Relaxed surfaces of Ca2Ga5Ag12 (R-3m)

Miller indices refer to the conventional cell with roughly a = 9.6 Å, c = 13.8 Å. A slab's termination, or an adsorbate's site, needn't be the most stable one. Unless it was free, the lattice is the bulk crystal's, which may come from another functional.

A (11-20) slab (36 Ag, 6 Ca and 15 Ga atoms), relaxed in r2SCAN with the first 19 atoms held:
57
Lattice="7.1529 0 0 1.7977 10.581 0 0 0 27.7764" pbc="T T F"
Ag 5.259 1.602 12.239
Ag 3.691 8.979 12.239
Ag 0.899 5.29 12.673
Ag 2.649 1.062 13.123
Ag 6.302 9.519 13.123
Ga 0.449 2.645 13.172
Ag 5.403 4.229 13.222
Ag 3.548 6.352 13.222
Ga 1.348 7.936 13.172
Ag 0 0 13.671
Ag 2.792 3.689 14.105
Ag 6.158 6.892 14.105
Ag 1.312 1.639 15.537
Ca 5.022 1.708 15.537
Ga 7.228 4.316 15.537
Ga 4.475 5.29 15.537
Ga 1.723 6.265 15.537
Ca 3.929 8.873 15.537
Ag 7.639 8.942 15.537
Ag 2.874 3.611 7.783
Ag 6.077 6.97 7.783
Ag 0 0 8.107
Ga 7.597 2.63 8.395
Ag 5.451 4.321 8.417
Ag 3.499 6.26 8.417
Ga 1.354 7.951 8.395
Ag 2.558 1.024 8.606
Ag 6.392 9.557 8.606
Ag 0.899 5.29 8.911
Ag 5.185 1.692 9.28
Ag 3.766 8.889 9.28
Ga 3.576 0 10.839
Ca 3.039 3.628 10.848
Ag 6.787 3.607 10.809
Ag 2.164 6.974 10.809
Ca 5.911 6.953 10.848
Ga 0.789 1.004 10.855
Ga 8.161 9.577 10.855
Ag 2.784 3.751 16.953
Ag 6.167 6.83 16.953
Ag 0 0 17.466
Ga 7.579 2.638 17.804
Ga 1.372 7.943 17.804
Ag 2.688 1.065 17.87
Ag 6.263 9.516 17.87
Ag 5.385 4.239 18.046
Ag 3.566 6.342 18.046
Ag 0.899 5.29 18.514
Ag 5.286 1.552 18.968
Ag 3.665 9.029 18.968
Ca 2.997 3.424 20.065
Ca 5.953 7.157 20.065
Ga 3.576 0 20.283
Ga 0.928 0.897 20.282
Ag 6.963 3.41 20.292
Ag 1.988 7.171 20.292
Ga 8.023 9.684 20.282

A (11-20) slab (36 Ag, 6 Ca and 15 Ga atoms), relaxed in r2SCAN with the first 22 atoms held:
57
Lattice="7.1529 0 0 1.7977 10.581 0 0 0 29.2083" pbc="T T F"
Ag 2.792 3.689 12.239
Ag 6.158 6.892 12.239
Ag 0 0 12.673
Ag 5.403 4.229 13.123
Ag 3.548 6.352 13.123
Ag 2.649 1.062 13.222
Ga 0.449 2.645 13.172
Ga 1.348 7.936 13.172
Ag 6.302 9.519 13.222
Ag 0.899 5.29 13.671
Ag 5.259 1.602 14.105
Ag 3.691 8.979 14.105
Ga 3.576 0 15.537
Ga 0.824 0.974 15.537
Ca 3.03 3.582 15.537
Ag 6.74 3.652 15.537
Ag 2.211 6.929 15.537
Ca 5.92 6.999 15.537
Ga 8.127 9.607 15.537
Ag 5.259 1.602 16.969
Ag 3.691 8.979 16.969
Ag 0.899 5.29 17.403
Ag 5.202 1.651 7.826
Ag 0.973 5.3 8.095
Ga 0.483 2.654 8.375
Ag 2.632 0.938 8.489
Ga 1.398 7.931 8.487
Ag 6.326 9.586 8.481
Ag 5.528 4.28 8.575
Ag 3.521 6.439 8.62
Ag 1.857 10.523 8.885
Ag 2.898 3.619 9.258
Ag 6.17 6.929 9.345
Ag 1.254 1.676 10.802
Ca 5.004 1.652 10.846
Ga 7.285 4.264 10.839
Ga 4.477 5.269 10.818
Ca 3.953 8.917 10.75
Ag 7.671 8.92 10.833
Ga 1.714 6.278 10.887
Ga 0.457 2.658 17.84
Ga 8.484 7.937 17.831
Ag 5.427 4.284 17.876
Ag 2.648 0.976 17.956
Ag 3.556 6.358 18.009
Ag 6.296 9.497 17.95
Ag 7.143 0.042 18.467
Ag 2.863 3.643 18.641
Ag 6.185 6.857 19.04
Ca 5.011 1.869 20.138
Ca 3.871 8.805 20.083
Ga 1.609 6.436 20.228
Ag 1.226 1.815 20.289
Ga 7.096 4.359 20.296
Ag 7.731 8.928 20.305
Ga 4.541 5.222 20.356
Ag 2.416 4.114 21.333

A (10-11) slab (24 Ag, 4 Ca and 10 Ga atoms), relaxed in r2SCAN with the first 14 atoms held:
38
Lattice="7.1529 0 0 -0.8989 7.0962 0 0 0 28.0074" pbc="T T F"
Ag 4.504 2.335 11.408
Ga -0.075 6.37 11.778
Ga 3.576 0 12.427
Ag 1.894 2.148 12.427
Ga -0.449 3.548 12.427
Ag 4.361 4.948 12.427
Ga 6.329 0.726 13.076
Ag 1.75 4.762 13.445
Ag 1.894 0.24 14.562
Ag 6.254 5.188 14.562
Ca 4.123 2.671 14.814
Ag 0.413 2.722 14.86
Ag 3.605 6.345 14.86
Ga 6.704 0.396 15.953
Ag 0.053 4.379 7.611
Ag 1.916 6.493 7.611
Ag 1.469 2.043 7.843
Ag 4.411 5.383 7.843
Ca 4.884 2 8.019
Ga -0.551 6.79 8.679
Ag 2.606 0.728 10.039
Ag 5.86 4.419 10.039
Ca 2.129 4.427 10.072
Ag -0.003 1.903 10.265
Ag 4.366 6.86 10.265
Ca 1.316 5.145 16.959
Ag 1.749 1.595 17.067
Ag 4.891 5.161 17.067
Ag 4.325 0.612 17.262
Ag 6.19 2.728 17.262
Ag 3.425 3.286 18.793
Ga -0.778 6.989 19.061
Ga 2.77 0.719 19.517
Ga 5.889 4.258 19.517
Ag 0.807 2.531 19.607
Ag 3.844 5.978 19.607
Ga 5.37 1.571 19.762
Ag 1.19 5.255 19.941

A (10-10) slab (48 Ag, 8 Ca and 20 Ga atoms), relaxed in r2SCAN with the first 32 atoms held:
76
Lattice="9.4589 0 0 0 13.859 0 0 0 25.9992" pbc="T T F"
Ag 1.432 4.62 11.384
Ag 8.027 4.62 11.384
Ag 1.866 0 11.634
Ag 7.593 0 11.634
Ga 4.729 1.276 11.634
Ag 0 2.098 11.577
Ca 4.729 4.692 11.634
Ga 0 6.929 11.634
Ca 4.729 9.167 11.634
Ga 4.729 12.583 11.634
Ag 0 11.761 11.691
Ag 1.432 9.239 11.885
Ag 8.027 9.239 11.885
Ag 2.414 2.521 12.971
Ag 7.045 2.521 12.971
Ag 2.315 6.718 13.028
Ag 7.144 6.718 13.028
Ga 2.365 11.549 13
Ga 7.094 11.549 13
Ag 3.298 0 14.114
Ag 6.161 0 14.114
Ag 4.729 11.338 14.308
Ca 0 0.072 14.365
Ga 4.729 2.31 14.365
Ca 0 4.547 14.365
Ag 4.729 7.141 14.422
Ga 0 7.963 14.365
Ag 2.864 9.239 14.365
Ag 6.595 9.239 14.365
Ga 0 10.515 14.365
Ag 3.298 4.62 14.615
Ag 6.161 4.62 14.615
Ga 2.176 7.037 7.746
Ag 1.411 11.576 7.78
Ag 8.004 11.595 7.794
Ag 3.234 9.314 8.543
Ag 6.08 9.279 8.738
Ga 4.706 11.589 8.784
Ag 2.83 4.647 8.884
Ga 0.05 5.934 8.883
Ag 4.747 6.755 8.851
Ag 6.578 4.64 8.957
Ca 9.455 9.139 9.018
Ca 9.447 0.133 9.051
Ga 9.442 3.427 9.083
Ag 3.267 13.815 9.059
Ag 6.153 13.814 9.061
Ag 4.708 2.552 9.21
Ga 7.201 2.231 9.988
Ga 2.228 2.256 9.99
Ag 7.216 7.134 10.091
Ag 2.469 11.351 10.316
Ag 6.983 11.365 10.321
Ag 2.463 7.159 10.36
Ag 7.193 2.08 15.639
Ag 2.254 11.734 15.679
Ag 7.198 11.748 15.683
Ag 2.486 2.105 15.908
Ga 2.472 7.009 16.011
Ga 6.958 6.983 16.009
Ag 9.437 6.687 16.789
Ga 4.712 5.812 16.917
Ca 4.717 9.106 16.948
Ag 1.423 9.285 16.939
Ag 7.996 9.283 16.94
Ca 4.726 0.1 16.981
Ag 1.848 4.6 17.042
Ag 0.018 2.484 17.148
Ga 4.78 3.306 17.117
Ag 7.559 4.592 17.116
Ga 9.435 11.509 17.215
Ag 1.35 13.819 17.261
Ag 7.963 13.784 17.456
Ag 3.274 11.503 18.205
Ag 6.14 11.522 18.219
Ga 6.905 2.202 18.253

A (01-11) slab (60 Ag, 10 Ca and 25 Ga atoms), relaxed in r2SCAN with the first 26 atoms held:
95
Lattice="9.4589 0 0 -4.7294 16.0989 0 0 0 26.7147" pbc="T T F"
Ag -1.432 6.437 11.252
Ag 1.432 6.437 11.252
Ga 0 13.029 11.685
Ga 0 8.553 12.211
Ag 4.729 13.708 12.153
Ag 4.729 3.398 12.27
Ga 0 4.077 12.737
Ag -1.432 10.669 13.171
Ag 1.432 10.669 13.171
Ag 2.315 2.324 13.254
Ag 7.144 2.324 13.254
Ca 4.729 10.479 13.35
Ag 2.864 5.175 13.387
Ag 6.595 5.175 13.387
Ga -2.365 13.224 13.387
Ga 2.365 13.224 13.387
Ca 0 15.97 13.423
Ag -2.315 8.026 13.519
Ag 2.315 8.026 13.519
Ag -3.298 15.78 13.602
Ag 3.298 15.78 13.602
Ga 0 6.273 14.036
Ag 4.729 6.953 14.503
Ga 0 1.797 14.562
Ag 0 12.741 14.62
Ga 4.729 13.42 15.088
Ga 4.729 6.151 7.8
Ag 0 0.783 8.003
Ga 4.729 1.419 8.33
Ag 3.227 8.188 8.41
Ag 6.231 8.188 8.41
Ag -2.244 15.865 8.534
Ag 2.244 15.865 8.534
Ag 2.052 2.577 8.657
Ag 7.407 2.577 8.657
Ga -2.257 10.623 8.655
Ga 2.257 10.623 8.655
Ag 2.448 5.498 8.823
Ag 7.01 5.498 8.823
Ca 0 8.019 8.801
Ag -1.457 13.113 8.887
Ag 1.457 13.113 8.887
Ca 4.729 13.61 8.905
Ga 4.729 3.846 9.15
Ag 0 4.338 9.689
Ag 4.729 10.168 9.806
Ga 0 15.217 9.842
Ga 0 10.905 10.224
Ag 3.313 1.301 10.897
Ag 6.146 1.301 10.897
Ag -2.336 9.097 10.939
Ag 2.336 9.097 10.939
Ca 0 1.194 11.011
Ga 2.353 3.885 11.01
Ga 7.106 3.885 11.01
Ag -2.902 11.908 11.034
Ag 2.902 11.908 11.034
Ca 4.729 6.747 11.126
Ag -2.345 14.757 11.138
Ag 2.345 14.757 11.138
Ag 1.422 3.924 15.534
Ag 8.037 3.924 15.534
Ca 4.729 3.631 15.64
Ag -2.387 11.686 15.637
Ag 2.387 11.686 15.637
Ga 2.308 6.486 15.737
Ga 7.151 6.486 15.737
Ag -1.853 14.522 15.736
Ag 1.853 14.522 15.736
Ag 2.345 1.24 15.821
Ag 7.114 1.24 15.821
Ca 0 9.146 15.77
Ag 3.311 9.046 15.882
Ag 6.148 9.046 15.882
Ga 4.729 15.562 16.595
Ga 4.729 11.215 16.943
Ag 4.729 0.125 16.971
Ag 0 5.955 17.164
Ga 4.729 6.503 17.493
Ag 2.654 4.848 17.869
Ag 6.805 4.848 17.869
Ca 0 12.835 17.863
Ag -3.278 13.318 17.907
Ag 3.278 13.318 17.907
Ca 0 2.338 17.951
Ag -2.06 7.747 18.116
Ag 2.06 7.747 18.116
Ga -2.44 15.815 18.11
Ga 2.44 15.815 18.11
Ag -2.476 10.569 18.241
Ag 2.476 10.569 18.241
Ag 3.294 2.215 18.271
Ag 6.164 2.215 18.271
Ga 4.729 8.902 18.436
Ag 0 9.53 18.776

A (21-31) slab (48 Ag, 8 Ca and 20 Ga atoms), relaxed in r2SCAN with the first 28 atoms held:
76
Lattice="7.1529 0 0 2.6966 16.5611 0 0 0 26.7878" pbc="T T F"
Ag 7.956 15.804 11.128
Ag 3.548 4.076 11.543
Ag 0.899 2.902 11.765
Ga 9.026 12.926 11.764
Ga 1.348 5.579 12.042
Ga 6.273 13.86 12.042
Ag 1.798 8.257 12.32
Ga 3.521 14.793 12.321
Ag 6.302 7.083 12.542
Ag 4.59 11.916 12.957
Ca 3.03 0.732 13.065
Ag 6.74 0.798 13.085
Ag 4.447 9.118 13.148
Ag 3.691 6.313 13.234
Ga 2.247 10.649 13.553
Ag 7.956 14.986 13.872
Ag 2.211 3.94 14.021
Ca 5.92 4.006 14.041
Ag 7.201 12.181 13.958
Ag 7.057 9.383 14.149
Ag 5.345 14.216 14.565
Ga 8.127 6.506 14.786
Ag 2.697 13.042 14.787
Ga 5.374 7.439 15.064
Ga 3.146 15.72 15.064
Ag 0.899 1.836 15.341
Ga 2.622 8.373 15.342
Ag 5.403 0.662 15.564
Ga 1.479 6.836 7.749
Ag 6.341 8.41 8.021
Ag 1.061 0.497 8.08
Ag 6.347 5.517 8.134
Ag 7.011 11.165 8.16
Ca 5.067 0.443 8.29
Ag 4.454 10.31 8.597
Ga 7.174 2.877 8.729
Ag 1.885 9.263 8.715
Ga 4.543 3.722 8.92
Ga 1.973 4.577 9.037
Ga 2.233 12.038 9.017
Ag 2.729 14.668 9.234
Ag 7.28 13.596 9.468
Ag 2.781 1.911 9.793
Ca 3.997 7.121 9.932
Ag 5.37 15.6 10.009
Ag 7.616 7.23 10.143
Ag 4.666 12.74 10.067
Ga 0.503 0.473 10.645
Ag 6.16 4.845 10.892
Ag 5.399 2.068 10.99
Ag 3.08 10.413 11.014
Ca 6.801 10.392 11.061
Ag 3.693 5.485 15.951
Ca 4.879 10.924 16.021
Ag 3.558 2.663 16.134
Ag 8.584 10.848 16.071
Ag 5.521 16.459 16.148
Ga 1.315 4.253 16.467
Ag 6.982 8.535 17.039
Ag 6.286 5.672 17.085
Ca 7.703 14.147 17.063
Ag 3.777 14.233 17.129
Ag 6.183 2.82 17.307
Ag 4.365 7.65 17.623
Ga 7.135 0.114 17.809
Ag 1.765 6.592 17.886
Ga 2.3 9.203 18.132
Ga 4.496 0.952 18.213
Ag 2.776 11.929 18.26
Ga 1.851 1.809 18.355
Ag 7.334 10.921 18.524
Ca 3.903 4.281 18.81
Ag 5.397 12.813 18.822
Ag 5.414 15.667 18.838
Ag 4.767 10.038 18.91
Ag 0.756 4.184 19.028

A (02-21) slab (36 Ag, 6 Ca and 15 Ga atoms), relaxed in r2SCAN with the first 19 atoms held:
57
Lattice="9.4589 0 0 -4.7294 9.6344 0 0 0 26.1233" pbc="T T F"
Ca 4.729 8.156 11.438
Ag -1.432 8.016 11.657
Ag 1.432 8.016 11.657
Ga 4.729 0.667 12.072
Ga -2.365 5.485 12.072
Ga 2.365 5.485 12.072
Ag 3.298 2.953 12.487
Ag 6.161 2.953 12.487
Ca 0 2.813 12.706
Ag 4.729 5.316 13.386
Ag 2.414 0.475 13.469
Ag 7.045 0.475 13.469
Ga 0 6.089 13.674
Ag -2.864 7.313 14.036
Ag 2.864 7.313 14.036
Ga 0 8.536 14.398
Ag 2.315 4.516 14.603
Ag 7.144 4.516 14.603
Ag 4.729 9.309 14.685
Ca 0 4.366 7.829
Ag 3.324 4.282 7.86
Ag 6.135 4.282 7.86
Ga 2.452 1.783 8.153
Ga 7.007 1.783 8.153
Ga 4.729 6.605 8.291
Ag -3.291 8.934 8.499
Ag 3.291 8.934 8.499
Ca 0 8.96 8.906
Ag 0 1.61 9.393
Ag -2.3 6.484 9.367
Ag 2.3 6.484 9.367
Ga 4.729 2.438 9.71
Ag 1.84 3.645 10.171
Ag 7.619 3.645 10.171
Ga 4.729 4.904 10.556
Ag 2.379 0.852 10.702
Ag 7.08 0.852 10.702
Ag 0 5.722 10.728
Ca 4.729 2.158 15.376
Ag 1.413 2.037 15.522
Ag 8.046 2.037 15.522
Ga 0 4.372 15.98
Ga -2.277 9.177 15.952
Ga 2.277 9.177 15.952
Ag -1.422 6.632 16.451
Ag 1.422 6.632 16.451
Ca 4.729 6.26 16.582
Ag 0 9.104 17.425
Ag 2.247 4.136 17.46
Ag 7.211 4.136 17.46
Ga 0 0.102 17.693
Ag 2.682 1.391 17.993
Ag 6.777 1.391 17.993
Ga 0 2.626 18.063
Ag 4.729 3.283 18.208
Ag -2.721 8.2 18.328
Ag 2.721 8.2 18.328

A (12-32) slab (48 Ag, 8 Ca and 20 Ga atoms), relaxed in r2SCAN with the first 29 atoms held:
76
Lattice="10.7326 0 0 1.1981 11.7983 0 0 0 26.0783" pbc="T T F"
Ga 6.465 4.18 11.117
Ag 1.49 7.182 11.104
Ag 6.857 7.102 11.163
Ag 1.836 4.401 11.413
Ag 4.104 6.216 11.452
Ca 7.892 10.371 11.509
Ag 10.733 2.296 11.711
Ga 2.683 1.896 12.009
Ga 8.049 1.896 12.009
Ag 5.366 1.496 12.308
Ca 9.406 5.219 12.51
Ag 2.46 9.374 12.567
Ag 4.729 11.189 12.606
Ag 5.074 8.408 12.915
Ag 10.44 8.487 12.856
Ga 10.832 11.41 12.902
Ag 4.104 3.92 13.164
Ga 5.965 5.899 13.423
Ag 7.826 7.878 13.682
Ga 1.098 0.388 13.943
Ag 6.857 3.39 13.931
Ag 1.49 3.311 13.99
Ag 7.202 0.609 14.24
Ag 9.471 2.424 14.279
Ca 2.525 6.58 14.336
Ag 6.564 10.303 14.538
Ga 3.881 9.902 14.836
Ga 9.248 9.902 14.836
Ag 1.198 9.502 15.135
Ag 3.979 11.666 7.735
Ga 4.694 1.767 7.927
Ag 6.529 3.635 8.217
Ag 1.57 10.492 8.344
Ag 6.702 10.86 8.359
Ga 1.045 7.886 8.47
Ag 7.203 8.207 8.631
Ag 9.356 10.091 8.705
Ca 1.406 2.466 8.837
Ag 5.313 6.084 8.859
Ga 8.039 5.655 9.141
Ga 2.675 5.765 9.058
Ag 10.753 5.346 9.302
Ag 6.774 1.227 9.652
Ca 4.155 8.993 9.684
Ag 8.939 3.252 9.761
Ga 4.206 3.56 9.936
Ag 9.403 0.457 10.005
Ag 3.974 0.501 10.135
Ag 9.493 7.682 10.247
Ga 11.257 9.73 10.68
Ag 2.516 11.634 10.765
Ca 4.054 1.432 15.327
Ag 7.82 5.576 15.383
Ag 10.101 7.37 15.402
Ag 10.428 4.646 15.622
Ag 5.019 4.73 15.649
Ga 5.415 7.644 15.809
Ag 9.412 0.15 16.107
Ga 0.696 2.02 16.113
Ag 2.38 4.105 16.588
Ga 7.663 8.404 16.795
Ag 8.048 11.119 16.898
Ag 2.576 11.288 16.92
Ag 3.001 8.518 17.048
Ca 7.715 2.812 17.119
Ag 5.287 10.446 17.128
Ag 1.139 6.455 17.536
Ga 3.823 6.147 17.64
Ga 9.17 6.164 17.739
Ag 6.505 5.926 17.882
Ca 10.535 9.32 17.895
Ag 2.562 1.738 18.126
Ag 5.199 1.003 18.203
Ag 4.713 3.677 18.204
Ga 10.756 4.003 18.263
Ag 10.418 1.379 18.412

A (11-20) slab (24 Ag, 4 Ca and 10 Ga atoms), relaxed in RPBE with the first 16 atoms held:
38
Lattice="7.3402 0 0 1.8478 10.8585 0 0 0 23.2509" pbc="T T F"
Ag 2.714 1.082 9.888
Ga 0.462 2.715 9.936
Ga 1.386 8.144 9.936
Ag 6.474 9.777 9.888
Ag 5.55 4.348 9.985
Ag 3.638 6.511 9.985
Ag 0 0 10.459
Ag 2.874 3.78 10.888
Ag 6.314 7.079 10.888
Ag 1.355 1.687 12.363
Ca 5.144 1.742 12.363
Ga 7.414 4.424 12.363
Ga 4.594 5.429 12.363
Ga 1.774 6.434 12.363
Ca 4.044 9.117 12.363
Ag 7.834 9.171 12.363
Ga 3.67 0 7.396
Ga 0.933 0.946 7.484
Ag 7.015 3.633 7.478
Ag 2.173 7.225 7.478
Ga 8.255 9.913 7.484
Ca 3.068 3.533 7.786
Ca 6.121 7.325 7.786
Ag 5.42 1.611 8.862
Ag 3.768 9.248 8.862
Ag 0.924 5.429 9.373
Ag 2.94 3.692 13.954
Ag 6.248 7.166 13.954
Ag 0 0 14.335
Ag 5.628 4.403 14.696
Ag 3.56 6.456 14.696
Ag 2.664 0.982 14.833
Ga 7.789 2.748 14.769
Ga 1.399 8.11 14.769
Ag 6.524 9.876 14.833
Ag 0.924 5.429 15.233
Ag 5.31 1.737 15.483
Ag 3.878 9.121 15.483

A (11-20) slab (24 Ag, 4 Ca and 10 Ga atoms), relaxed in RPBE with the first 19 atoms held:
38
Lattice="7.3402 0 0 1.8478 10.8585 0 0 0 23.2509" pbc="T T F"
Ga 3.67 0 6.146
Ga 0.933 0.946 6.234
Ag 7.015 3.633 6.228
Ag 2.173 7.225 6.228
Ga 8.255 9.913 6.234
Ca 3.068 3.533 6.536
Ca 6.121 7.325 6.536
Ag 5.42 1.611 7.612
Ag 3.768 9.248 7.612
Ag 0.924 5.429 8.123
Ag 2.714 1.082 8.638
Ag 6.474 9.777 8.638
Ga 0.462 2.715 8.686
Ag 5.55 4.348 8.735
Ag 3.638 6.511 8.735
Ga 1.386 8.144 8.686
Ag 0 0 9.209
Ag 2.874 3.78 9.638
Ag 6.314 7.079 9.638
Ca 5.147 1.706 11
Ga 7.448 4.396 11.022
Ga 1.74 6.462 11.022
Ca 4.041 9.152 11
Ag 1.327 1.704 11.115
Ga 4.594 5.429 11.075
Ag 7.861 9.155 11.115
Ag 2.962 3.671 12.69
Ag 6.226 7.188 12.69
Ag 0 0 13.071
Ag 5.65 4.413 13.366
Ag 3.538 6.445 13.366
Ga 7.795 2.759 13.511
Ga 1.393 8.1 13.511
Ag 2.657 0.97 13.556
Ag 6.531 9.889 13.556
Ag 0.924 5.429 13.938
Ag 5.298 1.76 14.149
Ag 3.89 9.098 14.149

A (11-20) slab (24 Ag, 4 Ca and 10 Ga atoms), relaxed in RPBE with the first 19 atoms held:
38
Lattice="7.3402 0 0 1.8478 10.8585 0 0 0 23.2509" pbc="T T F"
Ag 5.31 1.737 6.518
Ag 3.878 9.121 6.518
Ag 0.924 5.429 6.768
Ag 2.664 0.982 7.168
Ga 7.789 2.748 7.232
Ga 1.399 8.11 7.232
Ag 6.524 9.876 7.168
Ag 5.628 4.403 7.305
Ag 3.56 6.456 7.305
Ag 0 0 7.666
Ag 2.94 3.692 8.047
Ag 6.248 7.166 8.047
Ag 1.355 1.687 9.638
Ca 5.144 1.742 9.638
Ga 7.414 4.424 9.638
Ga 4.594 5.429 9.638
Ga 1.774 6.434 9.638
Ca 4.044 9.117 9.638
Ag 7.834 9.171 9.638
Ag 2.845 3.846 10.992
Ag 6.344 7.012 10.992
Ag 0 0 11.591
Ag 2.764 1.079 12.005
Ga 7.778 2.677 12.003
Ga 1.41 8.181 12.003
Ag 6.424 9.779 12.005
Ag 5.531 4.34 12.146
Ag 3.657 6.519 12.146
Ag 0.924 5.429 12.614
Ag 5.421 1.592 13.147
Ag 3.767 9.267 13.147
Ca 3.053 3.502 14.141
Ca 6.135 7.356 14.141
Ga 3.67 0 14.541
Ga 0.966 0.919 14.523
Ag 7.128 3.55 14.512
Ag 2.06 7.309 14.512
Ga 8.222 9.939 14.523

A (11-20) slab with N added as an adsorbate (24 Ag, 4 Ca, 10 Ga and 1 N atoms), relaxed in RPBE with the first 19 atoms held:
39
Lattice="7.3402 0 0 1.8478 10.8585 0 0 0 23.2509" pbc="T T F"
Ag 5.31 1.737 6.518
Ag 3.878 9.121 6.518
Ag 0.924 5.429 6.768
Ag 2.664 0.982 7.168
Ga 7.789 2.748 7.232
Ga 1.399 8.11 7.232
Ag 6.524 9.876 7.168
Ag 5.628 4.403 7.305
Ag 3.56 6.456 7.305
Ag 0 0 7.666
Ag 2.94 3.692 8.047
Ag 6.248 7.166 8.047
Ag 1.355 1.687 9.638
Ca 5.144 1.742 9.638
Ga 7.414 4.424 9.638
Ga 4.594 5.429 9.638
Ga 1.774 6.434 9.638
Ca 4.044 9.117 9.638
Ag 7.834 9.171 9.638
Ag 2.836 3.833 11.005
Ag 6.325 7.053 10.995
Ag 1.877 10.84 11.58
Ag 2.74 1.106 12.043
Ga 7.77 2.751 11.979
Ag 6.427 9.844 11.996
Ag 5.498 4.368 12.073
Ag 3.61 6.518 12.084
Ga 8.692 8.221 12.08
Ag 8.255 5.464 12.612
Ag 5.471 1.599 13.026
Ag 3.786 9.223 13.099
Ca 6.142 7.381 14.154
Ca 3.06 3.537 14.296
Ga 0.782 1.035 14.542
Ag 6.958 3.68 14.455
Ag 2.131 7.268 14.529
Ga 5.592 10.73 14.522
Ga 8.312 9.851 14.655
N 2.639 1.408 14.862

A (11-20) slab with N added as an adsorbate (24 Ag, 4 Ca, 10 Ga and 1 N atoms), relaxed in RPBE with the first 19 atoms held:
39
Lattice="7.3402 0 0 1.8478 10.8585 0 0 0 23.2509" pbc="T T F"
Ag 5.31 1.737 6.518
Ag 3.878 9.121 6.518
Ag 0.924 5.429 6.768
Ag 2.664 0.982 7.168
Ga 7.789 2.748 7.232
Ga 1.399 8.11 7.232
Ag 6.524 9.876 7.168
Ag 5.628 4.403 7.305
Ag 3.56 6.456 7.305
Ag 0 0 7.666
Ag 2.94 3.692 8.047
Ag 6.248 7.166 8.047
Ag 1.355 1.687 9.638
Ca 5.144 1.742 9.638
Ga 7.414 4.424 9.638
Ga 4.594 5.429 9.638
Ga 1.774 6.434 9.638
Ca 4.044 9.117 9.638
Ag 7.834 9.171 9.638
Ag 2.843 3.792 11.002
Ag 6.323 7.05 10.968
Ag 0.006 0.032 11.605
Ag 2.832 0.997 11.942
Ag 5.59 4.284 11.997
Ga 1.475 8.184 11.985
Ag 3.663 6.484 12.094
Ag 6.539 9.729 12.1
Ga 0.59 2.653 12.374
Ag 8.262 5.445 12.458
Ag 5.421 1.617 13.141
Ag 3.839 9.221 13.065
Ca 3.106 3.655 14.248
Ca 6.132 7.198 14.162
N 1.231 2.449 14.301
Ag 2.072 7.233 14.471
Ga 5.677 10.748 14.523
Ga 0.972 0.587 14.551
Ag 6.698 3.972 14.592
Ga 8.205 9.715 14.778
